Relaxed crystal structures

CaV2O5 (Pmmn), relaxed in r2SCAN+U+rVV10:
{"group": "Pmmn", "origin": 2, "cell": {"a": 3.568, "b": 11.289, "c": 4.868}, "sites": [["Ca", "2a", 0.25, 0.25, 0.1568], ["V", "4e", 0.25, 0.5957, 0.3817], ["O", "2b", 0.25, 0.75, 0.5372], ["O", "4e", 0.25, 0.0749, 0.4685], ["O", "4e", 0.25, 0.6222, 0.0481]]}

Ni2V4O9 (Cc), relaxed in r2SCAN+U+rVV10:
{"group": "Cc", "cell": {"a": 9.58, "b": 4.984, "c": 12.338, "beta": 94.3}, "sites": [["Ni", "4a", 0, 0.0029, 0], ["Ni", "4a", 0.1687, 0.5034, 0.8281], ["V", "4a", 0.1042, 0.4939, 0.0919], ["V", "4a", 0.2711, 0.0028, 0.4305], ["V", "4a", 0.3357, -0.001, 0.6645], ["V", "4a", 0.439, 0.501, 0.7685], ["O", "4a", 0.0195, 0.3365, 0.7276], ["O", "4a", 0.0845, 0.1296, 0.3533], ["O", "4a", 0.1438, 0.3201, 0.9721], ["O", "4a", 0.1896, 0.1653, 0.5668], ["O", "4a", 0.255, 0.358, 0.189], ["O", "4a", 0.3101, 0.1911, 0.7983], ["O", "4a", 0.3555, 0.3308, 0.3946], ["O", "4a", 0.4204, 0.1421, 0.0286], ["O", "4a", 0.4729, 0.3011, 0.6389]]}

PtVO4 (I41md), relaxed in r2SCAN+U+rVV10:
{"group": "I4_1md", "cell": {"a": 6.347, "c": 6.127}, "sites": [["Pt", "4a", 0, 0, 0], ["V", "4a", 0, 0, 0.4966], ["O", "8b", 0, 0.3023, 0.5034], ["O", "8b", 0, 0.3101, 0.9901]]}

PtVO4 (Cmmm), relaxed in r2SCAN+U+rVV10:
{"group": "Cmmm", "cell": {"a": 6.357, "b": 6.35, "c": 3.057}, "sites": [["Pt", "2a", 0, 0, 0], ["V", "2c", 0.5, 0, 0.5], ["O", "4g", 0.3123, 0, 0], ["O", "4j", 0, 0.2002, 0.5]]}

Ho2V2O7 (Fd-3m), relaxed in r2SCAN+U+rVV10:
{"group": "Fd-3m", "origin": 2, "cell": {"a": 9.938}, "sites": [["Ho", "16c", 0, 0, 0], ["V", "16d", 0.5, 0.5, 0.5], ["O", "8a", 0.125, 0.125, 0.125], ["O", "48f", 0.4188, 0.125, 0.125]]}

Al4V2O9 (P-3c1), relaxed in r2SCAN+U+rVV10:
{"group": "P-3c1", "cell": {"a": 4.866, "c": 13.218}, "sites": [["Al", "4d", "1/3", "2/3", 0.0181], ["Al", "4d", "1/3", "2/3", 0.3158], ["V", "4c", 0, 0, 0.1458], ["O", "6f", 0.3191, 0, 0.25], ["O", "12g", 0.0269, 0.3766, 0.9185]]}

Sr4V4O11 (Pm), relaxed in r2SCAN+U+rVV10:
{"group": "Pm", "cell": {"a": 5.531, "b": 7.686, "c": 5.506, "beta": 90.8}, "sites": [["Sr", "2c", 0, 0.2302, 0], ["Sr", "2c", 0.4823, 0.2358, 0.5014], ["V", "1a", 0.5058, 0, 0.9953], ["V", "1a", 0.9897, 0, 0.5011], ["V", "1b", 0.4576, 0.5, 0.0168], ["V", "1b", 0.985, 0.5, 0.4855], ["O", "1a", 0.2479, 0, 0.2497], ["O", "1a", 0.2423, 0, 0.7564], ["O", "1a", 0.7415, 0, 0.7444], ["O", "1a", 0.7479, 0, 0.2458], ["O", "1b", 0.1983, 0.5, 0.2122], ["O", "1b", 0.2568, 0.5, 0.7343], ["O", "1b", 0.6898, 0.5, 0.3245], ["O", "2c", 0.5324, 0.2724, 0.9806], ["O", "2c", 0.9868, 0.2479, 0.5081]]}

Sr4V4O11 (C2), relaxed in r2SCAN+U+rVV10:
{"group": "C2", "cell": {"a": 9.556, "b": 5.54, "c": 9.718, "beta": 109.78}, "sites": [["Sr", "2a", 0, 0, 0], ["Sr", "2b", 0, 0.5531, 0.5], ["Sr", "4c", 0.2428, 0.5128, 0.2199], ["V", "4c", 0.1245, 0.0198, 0.3537], ["V", "4c", 0.1252, 0.5107, 0.8745], ["O", "2a", 0, 0.4887, 0], ["O", "4c", 0.0037, 0.2634, 0.7081], ["O", "4c", 0.0063, 0.7736, 0.2493], ["O", "4c", 0.2018, 0.8779, 0.5238], ["O", "4c", 0.2482, 0.0339, 0.2491], ["O", "4c", 0.2492, 0.7645, 0.0084]]}

Ni2V4O9 (Cc), relaxed in r2SCAN+U+rVV10:
{"group": "Cc", "cell": {"a": 8.626, "b": 4.967, "c": 13.758, "beta": 90.6}, "sites": [["Ni", "4a", 0, 0.0152, 0], ["Ni", "4a", 0.1655, 0.4836, 0.4645], ["V", "4a", 0.1642, 0.4979, 0.664], ["V", "4a", 0.326, 0.0095, 0.8362], ["V", "4a", 0.3307, 0.0182, 0.1285], ["V", "4a", 0.499, 0.4986, 0.3005], ["O", "4a", 0.0063, 0.3656, 0.0709], ["O", "4a", 0.1627, 0.1555, 0.8964], ["O", "4a", 0.1698, 0.1822, 0.5702], ["O", "4a", 0.1759, 0.1567, 0.2326], ["O", "4a", 0.3212, 0.3359, 0.0684], ["O", "4a", 0.3302, 0.2965, 0.7301], ["O", "4a", 0.3465, 0.3305, 0.3943], ["O", "4a", 0.4794, 0.1508, 0.2342], ["O", "4a", 0.4904, 0.1974, 0.8939]]}
